Relaxed surfaces of RbIrPt2Se6 (C2/m)

Miller indices refer to the conventional cell with roughly a = 6.4 Å, b = 11.1 Å, c = 8.1 Å, beta = 105.3°. A slab's termination, or an adsorbate's site, needn't be the most stable one. Unless it was free, the lattice is the bulk crystal's, which may come from another functional.

A (001) slab (4 Ir, 8 Pt, 4 Rb and 24 Se atoms), relaxed in r2SCAN+rVV10:
40
Lattice="6.4409 0 0 -0.0091 11.1507 0 0 0 31.8192" pbc="T T F"
Rb 4.292 7.44 8.22
Se 2.136 0.009 10.607
Se 5.38 1.854 10.611
Se 2.153 3.725 10.61
Se 5.364 5.555 10.631
Se 2.109 7.43 10.624
Se 5.372 9.334 10.638
Ir 0.007 0.015 11.92
Pt 3.223 1.868 11.905
Pt 0.012 3.709 11.917
Ir 3.208 5.57 11.904
Pt 6.416 7.443 11.922
Pt 3.21 9.305 11.91
Se 4.293 0.017 13.204
Se 1.065 1.848 13.201
Se 4.292 3.732 13.202
Se 1.08 5.59 13.21
Se 4.271 7.416 13.209
Se 1.075 9.309 13.212
Rb 2.156 3.718 15.914
Rb 5.35 9.294 15.906
Se 0.008 0.013 18.618
Se 3.221 1.844 18.615
Se 6.431 3.703 18.607
Se 3.234 5.596 18.61
Se 6.426 7.423 18.609
Se 3.214 9.28 18.617
Ir 1.067 1.847 19.899
Pt 4.296 3.707 19.909
Pt 1.089 5.57 19.897
Ir 4.298 7.442 19.915
Pt 1.053 9.304 19.902
Pt 4.282 11.144 19.914
Se 2.135 0.007 21.208
Se 5.378 1.853 21.212
Se 2.133 3.679 21.182
Se 5.396 5.583 21.195
Se 2.142 7.458 21.189
Se 5.353 9.287 21.209
Rb 3.213 5.572 23.599

A (131) slab (4 Ir, 8 Pt, 4 Rb and 24 Se atoms), relaxed in r2SCAN+rVV10 with the first 20 atoms held:
40
Lattice="9.7789 0 0 -4.2388 10.3136 0 0 0 25.0745" pbc="T T F"
Se 5.771 2.374 10.786
Se 4.359 5.811 10.784
Se 2.945 9.217 10.798
Pt 4.958 0.016 11.114
Rb -0.642 1.737 11.12
Pt 3.536 3.458 11.126
Ir 2.128 6.894 11.12
Se 1.31 4.571 11.442
Se 2.724 1.1 11.455
Se -0.103 7.976 11.456
Se 5.063 0.075 13.618
Se 3.649 3.481 13.632
Se 2.235 6.952 13.62
Pt 1.423 4.593 13.948
Ir 2.831 1.158 13.954
Rb 5.601 6.315 13.954
Pt 0.001 8.036 13.96
Se 0.6 2.24 14.29
Se -0.811 5.678 14.289
Se -2.225 9.149 14.277
Se 4.983 8.077 7.898
Se 7.861 1.201 7.971
Se 6.447 4.645 8.011
Rb -1.454 7.485 8.235
Ir 5.762 2.361 8.427
Pt 4.293 5.766 8.355
Pt 2.868 9.208 8.359
Se 4.891 0.02 8.587
Se 3.486 3.41 8.592
Se 2.006 6.833 8.574
Se 2.953 1.218 16.501
Se 1.473 4.642 16.483
Se 0.068 8.032 16.487
Ir -0.803 5.691 16.648
Pt 0.666 2.286 16.719
Pt -2.148 9.157 16.715
Rb 6.413 0.567 16.84
Se 8.291 3.407 17.064
Se 6.877 6.851 17.103
Se 5.516 10.288 17.177

A (10-1) slab (4 Ir, 8 Pt, 4 Rb and 24 Se atoms), relaxed in r2SCAN+rVV10 with the first 20 atoms held:
40
Lattice="9.0408 0 0 0 11.1586 0 0 0 25.1063" pbc="T T F"
Se 7.398 1.861 10.817
Se 7.386 5.579 10.783
Se 7.398 9.298 10.817
Ir 0 0 11.137
Rb 4.52 0 11.137
Pt 0 3.727 11.137
Pt 0 7.431 11.137
Se 1.642 1.861 11.456
Se 1.655 5.579 11.49
Se 1.642 9.298 11.456
Se 8.912 0 13.617
Se 8.924 3.718 13.65
Se 8.924 7.44 13.65
Pt 1.526 1.852 13.97
Ir 1.526 5.579 13.97
Rb 6.047 5.579 13.97
Pt 1.526 9.307 13.97
Se 3.181 0 14.323
Se 3.169 3.718 14.29
Se 3.169 7.44 14.29
Se 5.945 0 7.966
Se 5.907 3.698 7.997
Se 5.907 7.46 7.997
Rb 3.113 5.579 8.275
Pt 7.48 1.851 8.383
Ir 7.394 5.579 8.433
Pt 7.48 9.308 8.383
Se 0.133 0 8.6
Se 0.065 3.746 8.6
Se 0.065 7.412 8.6
Se 1.461 1.833 16.506
Se 1.393 5.579 16.507
Se 1.461 9.325 16.506
Ir 3.173 0 16.673
Pt 3.087 3.729 16.724
Pt 3.087 7.43 16.724
Rb 7.454 0 16.831
Se 4.66 1.881 17.109
Se 4.622 5.579 17.14
Se 4.66 9.278 17.109

A (130) slab (8 Ir, 16 Pt, 8 Rb and 48 Se atoms), relaxed in r2SCAN+rVV10:
80
Lattice="11.1507 0 0 -3.7213 16.0638 0 0 0 28.6658" pbc="T T F"
Rb 7.616 3.367 8.15
Se -0.028 14.407 8.537
Se 1.858 6.16 8.631
Se 9.316 6.207 8.592
Se 3.695 14.309 8.647
Se 7.414 14.422 8.571
Se 5.571 6.031 8.776
Pt 7.426 7.409 9.603
Pt 0.01 7.458 9.595
Ir 1.843 15.496 9.628
Pt 5.539 15.627 9.561
Pt -1.89 15.665 9.555
Ir 3.725 7.314 9.683
Se 3.754 0.979 10.408
Se -0.044 1.082 10.388
Se 1.906 8.868 10.4
Se 5.555 8.858 10.406
Se -1.88 8.956 10.368
Se 7.375 0.958 10.45
Rb 0.014 11.808 10.683
Rb 1.909 3.763 10.974
Se -1.888 14.704 11.819
Se 5.592 14.69 11.829
Se 3.732 6.545 11.927
Se -0.027 6.575 11.884
Se 7.452 6.563 11.892
Se 1.85 14.663 11.86
Ir 0.001 0.011 12.693
Pt 3.71 0.001 12.742
Ir 9.296 7.967 12.706
Pt 1.854 7.963 12.758
Pt 5.579 7.965 12.772
Pt 3.711 16.053 12.768
Se 7.461 9.441 13.54
Se 1.846 1.447 13.615
Se 9.312 1.44 13.59
Se 3.704 9.427 13.612
Se -0.011 9.453 13.555
Se 5.564 1.424 13.668
Rb 5.583 12.256 14.201
Rb 7.424 4.239 14.465
Se 7.443 15.071 14.998
Se 1.868 7.042 15.111
Se 5.546 7.053 15.126
Se 9.304 7.068 15.054
Se 0.011 15.048 15.051
Se 3.696 15.055 15.075
Pt 1.868 0.43 15.924
Pt 9.296 0.442 15.898
Pt 0.003 8.532 15.908
Pt 7.428 8.53 15.893
Ir 5.577 0.42 15.973
Ir 3.711 8.528 15.959
Se -1.876 9.95 16.739
Se 0.007 1.832 16.806
Se 3.745 1.791 16.847
Se 7.415 1.805 16.836
Se 1.883 9.92 16.782
Se 5.556 9.932 16.774
Rb -0.053 12.732 17.692
Rb 1.843 4.687 17.983
Se 5.633 15.537 18.216
Se 3.737 7.539 18.298
Se -0.049 7.627 18.266
Se 7.453 7.636 18.26
Se 1.901 15.413 18.277
Se -1.898 15.516 18.258
Ir 0.014 0.999 19.037
Ir -1.868 9.181 18.983
Pt 3.747 0.83 19.111
Pt 7.468 0.868 19.105
Pt 1.847 9.037 19.07
Pt 5.582 9.086 19.063
Se 7.436 10.464 19.89
Se 9.312 2.186 20.019
Se -0.001 10.335 20.035
Se 1.885 2.088 20.129
Se 5.594 2.073 20.095
Se 3.691 10.288 20.074
Rb 5.392 13.128 20.516

A (130) slab (4 Ir, 8 Pt, 4 Rb and 24 Se atoms), relaxed in r2SCAN+rVV10 with the first 16 atoms held:
40
Lattice="8.2446 0 0 2.5165 10.863 0 0 0 27.9676" pbc="T T F"
Se 2.651 5.119 11.842
Se 3.49 8.739 11.84
Se 1.798 1.47 11.857
Ir 0 0 12.737
Pt 0.839 3.617 12.73
Pt 9.922 7.246 12.744
Se 7.271 2.124 13.635
Se 8.11 5.744 13.633
Se 8.963 9.393 13.617
Rb 5.8 8.197 14.333
Se 1.812 3.408 15.031
Se 2.637 7.001 15.049
Se 3.49 10.651 15.033
Pt 8.245 1.914 15.935
Ir 9.083 5.531 15.929
Pt 9.922 9.148 15.922
Rb 6.454 8.202 8.418
Se 4.075 10.517 8.448
Se 2.527 3.211 8.568
Se 3.38 6.829 8.565
Pt 2.565 8.935 9.541
Pt 0.865 1.7 9.569
Ir 1.834 5.286 9.614
Se 7.246 0.2 10.404
Se 8.179 3.866 10.388
Se 9.018 7.418 10.405
Rb 4.978 2.697 10.897
Se 6.467 0.403 16.819
Se 7.34 4.058 16.83
Se 8.153 7.634 16.815
Rb 4.151 2.834 17.934
Se 1.883 5.319 18.236
Se 2.649 8.959 18.249
Se 0.962 1.641 18.259
Ir 7.29 0.211 19.036
Pt 8.272 3.824 19.083
Pt 9.064 7.458 19.067
Se 8.179 9.558 19.941
Se 7.427 5.91 20.007
Se 6.646 2.292 20.114

A (13-1) slab (4 Ir, 8 Pt, 4 Rb and 24 Se atoms), relaxed in r2SCAN+rVV10:
40
Lattice="9.0408 0 0 -4.5783 10.1674 0 0 0 27.9887" pbc="T T F"
Se 6.361 4.889 7.991
Se 8.055 1.593 8.082
Se 5.02 8.356 8.084
Rb 2.662 1.043 8.743
Pt 6.307 2.824 9.285
Pt 4.799 6.226 9.302
Ir 3.4 9.681 9.326
Se 6.078 0.648 10.528
Se 4.439 4.033 10.523
Se 3.024 7.509 10.525
Se -1.301 3.496 11.138
Se -2.775 6.868 11.142
Se 0.279 0.128 11.175
Rb 1.513 4.954 12.335
Pt 7.596 1.383 12.443
Ir 6.047 4.764 12.379
Pt 4.562 8.16 12.428
Se 5.839 2.643 13.72
Se 4.348 6.021 13.72
Se 2.838 9.423 13.776
Se -1.428 5.482 14.213
Se 0.15 2.095 14.269
Se -2.938 8.884 14.268
Pt 7.433 3.354 15.546
Pt 5.889 6.745 15.56
Ir 4.404 10.141 15.609
Rb -0.103 9.951 15.653
Se 5.71 4.61 16.814
Se 4.185 8.037 16.847
Se 7.29 1.241 16.85
Se 1.55 0.704 17.466
Se -0.09 4.09 17.461
Se -1.613 7.396 17.463
Pt -0.318 1.913 18.704
Ir -1.99 5.224 18.662
Pt -3.389 8.678 18.686
Rb 3.326 3.695 19.246
Se 6.974 3.145 19.907
Se 5.431 6.549 19.905
Se 4.09 10.016 19.998

A (20-1) slab (8 Ir, 16 Pt, 8 Rb and 48 Se atoms), relaxed in r2SCAN+rVV10:
80
Lattice="9.7789 0 0 -2.954 18.3284 0 0 0 28.6581" pbc="T T F"
Rb -0.089 6.798 8.112
Se 4.076 9.663 8.478
Se 0.794 0.521 8.561
Se 8.593 3.69 8.704
Se 6.397 6.768 8.682
Se 2.11 12.782 8.707
Se 0.034 15.855 8.732
Pt 8.551 1.392 9.604
Pt 4.233 7.5 9.588
Pt 2.064 10.51 9.582
Pt -2.116 16.641 9.604
Ir 6.509 4.532 9.652
Ir 0.06 13.63 9.656
Se 6.297 2.14 10.375
Se 4.181 5.131 10.383
Se 1.938 8.111 10.42
Se -0.175 11.224 10.403
Se -2.259 14.284 10.397
Se 5.355 17.344 10.377
Rb 6.142 11.161 10.733
Rb 2.89 1.909 10.821
Se 9.252 1.873 11.903
Se 7.121 4.95 11.889
Se 4.973 8 11.895
Se 2.826 11.022 11.887
Se 0.696 14.068 11.881
Se -1.405 17.147 11.901
Ir 2.768 8.71 12.721
Ir 6.183 17.887 12.711
Pt 7.018 2.621 12.754
Pt 4.899 5.652 12.755
Pt 0.598 11.75 12.755
Pt -1.507 14.799 12.755
Se 6.865 0.241 13.541
Se 4.748 3.293 13.596
Se 2.623 6.35 13.562
Se 0.5 9.374 13.575
Se -1.659 12.439 13.615
Se 6.003 15.523 13.553
Rb 2.628 15.462 14.259
Rb -0.746 6.227 14.399
Se 3.542 9.25 15.043
Se 0.088 0.067 15.062
Se 7.75 3.118 15.117
Se 5.659 6.165 15.105
Se 1.383 12.314 15.083
Se -0.741 15.338 15.096
Pt 7.597 0.739 15.904
Ir 5.479 3.801 15.947
Pt 3.389 6.889 15.903
Pt 1.285 9.938 15.903
Ir -0.885 12.979 15.937
Pt 6.762 16.037 15.903
Se 5.364 1.487 16.755
Se 3.288 4.541 16.757
Se 1.186 7.62 16.777
Se -0.943 10.666 16.771
Se 6.688 13.688 16.764
Se 4.54 16.738 16.769
Rb 1.947 1.451 17.837
Rb 5.519 10.528 17.925
Se -0.056 13.578 18.239
Se 8.318 1.22 18.283
Se 6.306 4.344 18.281
Se 4.142 7.404 18.261
Se 2.058 10.464 18.255
Se -2.298 16.557 18.275
Ir 1.822 8.058 19.002
Ir 5.153 17.156 19.006
Pt 6.065 1.968 19.054
Pt 3.998 5.047 19.054
Pt -0.182 11.179 19.076
Pt 7.428 14.188 19.07
Se 1.848 5.833 19.926
Se -0.228 8.906 19.951
Se 5.264 14.92 19.976
Se 3.068 17.998 19.954
Se 4.043 2.839 20.098
Se 7.586 12.026 20.18
Rb 1.971 14.89 20.546

A (13-2) slab (4 Ir, 8 Pt, 4 Rb and 24 Se atoms), relaxed in r2SCAN+rVV10 with the first 13 atoms held:
40
Lattice="9.7789 0 0 2.1277 10.9458 0 0 0 27.1499" pbc="T T F"
Ir 0 0 12.24
Pt 10.484 3.645 12.234
Pt 1.423 7.3 12.245
Se 2.939 3.227 13.291
Se 3.649 6.845 13.309
Se 4.359 10.525 13.292
Rb 6.305 2.566 13.575
Se 11.089 9.233 13.841
Se 9.671 1.905 13.859
Se 10.379 5.553 13.858
Pt 2.127 1.487 14.916
Ir 2.831 5.132 14.91
Pt 3.536 8.777 14.905
Rb 2.07 3.327 7.894
Se 8.083 0.326 8.034
Se 8.663 3.992 7.996
Se 9.606 7.586 8.016
Pt 8.267 2.163 9.616
Ir 9.116 5.804 9.562
Pt 9.756 9.452 9.591
Se 0.725 1.726 10.642
Se 1.447 5.399 10.617
Se 2.204 9.059 10.654
Rb 5.747 8.41 10.933
Se 7.475 0.406 11.239
Se 8.222 4.12 11.19
Se 8.969 7.695 11.189
Se 5.149 4.725 15.907
Se 4.365 1.018 15.976
Se 5.798 8.394 15.973
Se 2.056 3.418 16.492
Se 2.726 7.024 16.482
Se 3.449 10.69 16.51
Rb 8.499 6.282 16.793
Pt 4.252 2.984 17.529
Pt 4.942 6.642 17.555
Ir 5.536 10.303 17.595
Se 3.553 1.23 19.086
Se 4.349 4.852 19.089
Se 4.983 8.516 19.106

A (20-1) slab (4 Ir, 8 Pt, 4 Rb and 24 Se atoms), relaxed in r2SCAN+rVV10 with the first 16 atoms held:
40
Lattice="9.7789 0 0 -3.4124 9.1642 0 0 0 27.9776" pbc="T T F"
Se 2.718 4.905 11.82
Se 0.596 1.852 11.855
Se 4.839 7.959 11.855
Pt 2.83 2.572 12.734
Pt 4.944 5.614 12.734
Ir -2.709 8.675 12.734
Se 2.935 0.227 13.613
Se 5.056 3.281 13.649
Se 7.178 6.335 13.613
Rb 0.765 6.262 14.329
Se 9.665 0.079 15.01
Se 2.008 3.133 15.045
Se 4.131 6.189 15.045
Pt 2.112 0.788 15.924
Ir 4.239 3.849 15.924
Pt 6.365 6.91 15.924
Rb 0.204 6.652 8.272
Se 9.152 0.435 8.456
Se 1.375 3.544 8.58
Se 3.525 6.639 8.58
Pt 1.371 1.297 9.558
Ir 3.401 4.431 9.605
Pt 5.63 7.427 9.558
Se 3.607 2.047 10.383
Se 5.707 5.069 10.383
Se -1.883 8.102 10.425
Rb 7.044 1.9 10.796
Se 4.315 1.558 16.816
Se 6.412 4.576 16.816
Se -1.215 7.637 16.819
Rb 7.676 1.461 17.959
Se 3.345 4.469 18.232
Se 1.3 1.338 18.25
Se 5.567 7.479 18.25
Ir -1.899 8.113 19.025
Pt 3.526 2.085 19.074
Pt 5.643 5.132 19.074
Se -1.975 5.889 19.963
Se 0.158 8.959 19.963
Se 5.546 2.94 20.135

A (100) slab (4 Ir, 8 Pt, 4 Rb and 24 Se atoms), relaxed in r2SCAN+rVV10:
40
Lattice="8.2446 0 0 0 11.1586 0 0 0 28.0084" pbc="T T F"
Se 0.026 0 7.973
Se 8.052 3.701 8.073
Se 8.052 7.457 8.073
Rb 4.911 0 8.916
Pt 0.779 1.866 9.368
Ir 0.595 5.579 9.38
Pt 0.779 9.293 9.368
Se 1.903 0 10.694
Se 1.754 3.752 10.669
Se 1.754 7.406 10.669
Se 7.283 1.827 11.106
Se 7.24 5.579 11.112
Se 7.283 9.332 11.106
Ir 0.033 0 12.407
Pt 8.2 3.726 12.459
Rb 4.034 5.579 12.522
Pt 8.2 7.433 12.459
Se 1.01 1.869 13.781
Se 1.01 9.29 13.781
Se 0.909 5.579 13.857
Se 6.497 0 14.151
Se 6.396 3.71 14.227
Se 6.396 7.448 14.227
Rb 3.372 0 15.486
Pt 7.451 1.853 15.55
Pt 7.451 9.305 15.55
Ir 7.373 5.579 15.601
Se 0.166 0 16.897
Se 0.122 3.753 16.903
Se 0.122 7.406 16.903
Se 5.652 1.827 17.339
Se 5.502 5.579 17.315
Se 5.652 9.332 17.339
Ir 6.811 0 18.629
Pt 6.627 3.714 18.641
Pt 6.627 7.445 18.641
Rb 2.495 5.579 19.092
Se 7.599 1.878 19.935
Se 7.599 9.281 19.935
Se 7.38 5.579 20.035

A (201) slab (4 Ir, 8 Pt, 4 Rb and 24 Se atoms), relaxed in r2SCAN+rVV10 with the first 13 atoms held:
40
Lattice="11.1586 0 0 5.5793 9.6001 0 0 0 27.1631" pbc="T T F"
Ir 0 0 12.247
Pt 3.727 0 12.247
Pt 7.431 0 12.247
Se 5.579 7.344 13.286
Se 9.298 7.321 13.313
Se 13.019 7.321 13.313
Rb 5.579 3.9 13.582
Se 1.861 0.48 13.85
Se 5.579 0.456 13.877
Se 9.298 0.48 13.85
Pt 7.431 7.801 14.916
Ir 11.159 7.801 14.916
Pt 14.886 7.801 14.916
Rb 5.579 8.715 7.757
Se 3.697 1.705 8.061
Se 7.462 1.705 8.061
Se 11.159 2.343 8.083
Ir 5.579 1.734 9.588
Pt 1.842 1.973 9.659
Pt 9.316 1.973 9.659
Se 7.426 9.234 10.642
Se 11.159 9.194 10.629
Se 14.892 9.234 10.642
Rb 11.159 5.552 10.704
Se 3.75 2.292 11.211
Se 7.408 2.292 11.211
Se 11.159 2.35 11.358
Se 11.159 5.454 15.832
Se 3.741 5.498 15.951
Se 7.417 5.498 15.951
Se 5.579 8.218 16.518
Se 9.318 8.205 16.508
Se 12.999 8.205 16.508
Rb 11.159 2.236 16.621
Pt 9.308 5.93 17.507
Pt 13.009 5.93 17.507
Ir 5.579 6.085 17.572
Se 11.159 6.007 19.072
Se 3.707 6.263 19.074
Se 7.452 6.263 19.074

A (151) slab (6 Ir, 12 Pt, 6 Rb and 36 Se atoms), relaxed in r2SCAN+rVV10 with the first 22 atoms held:
60
Lattice="11.7074 0 0 0.0924 12.2804 0 0 0 27.6383" pbc="T T F"
Se 7.182 6.049 11.736
Se 11.605 2.333 11.926
Pt 2.36 2.79 12.169
Se 4.822 3.256 12.397
Se 9.367 11.837 12.599
Ir 0 0 12.825
Rb 5.854 0 12.825
Se 2.433 0.443 13.051
Se 6.978 9.025 13.254
Pt 9.44 9.49 13.481
Se 0.195 9.947 13.724
Se 4.618 6.232 13.914
Pt 7.08 6.689 14.157
Se 9.542 7.154 14.385
Se 2.287 3.455 14.587
Ir 4.72 3.898 14.813
Rb 10.574 3.898 14.813
Se 7.153 4.342 15.039
Se 11.605 0.642 15.242
Pt 2.36 1.108 15.469
Se 4.822 1.565 15.712
Se 9.338 10.13 15.902
Se 2.491 6.617 7.775
Pt 4.847 7.038 8.279
Se 7.163 7.669 8.419
Se 11.689 3.983 8.628
Rb 8.341 4.423 8.874
Ir 2.329 4.466 8.959
Se 4.756 4.776 9.1
Se 9.297 1.166 9.266
Pt 11.658 1.719 9.575
Se 2.419 2.102 9.734
Se 7.033 10.74 9.995
Pt 9.401 11.202 10.255
Rb 1.123 8.313 10.386
Se 0.186 11.613 10.375
Se 4.688 7.909 10.539
Ir 7.05 8.399 10.83
Se 9.491 8.834 11.044
Se 2.273 5.093 11.249
Pt 4.72 5.581 11.488
Pt 0.093 10.597 16.15
Se 2.539 11.085 16.39
Se 7.029 7.345 16.594
Ir 9.47 7.78 16.808
Se 0.124 8.269 17.099
Se 4.627 4.566 17.264
Rb 3.689 7.866 17.252
Pt 7.119 4.976 17.384
Se 9.487 5.439 17.643
Se 2.301 1.796 17.904
Pt 4.769 2.179 18.063
Se 7.13 2.733 18.373
Se 11.764 11.402 18.538
Ir 2.484 11.712 18.679
Rb 8.178 11.756 18.764
Se 4.831 12.196 19.011
Se 9.357 8.51 19.219
Pt 11.673 9.141 19.36
Se 2.321 9.562 19.864
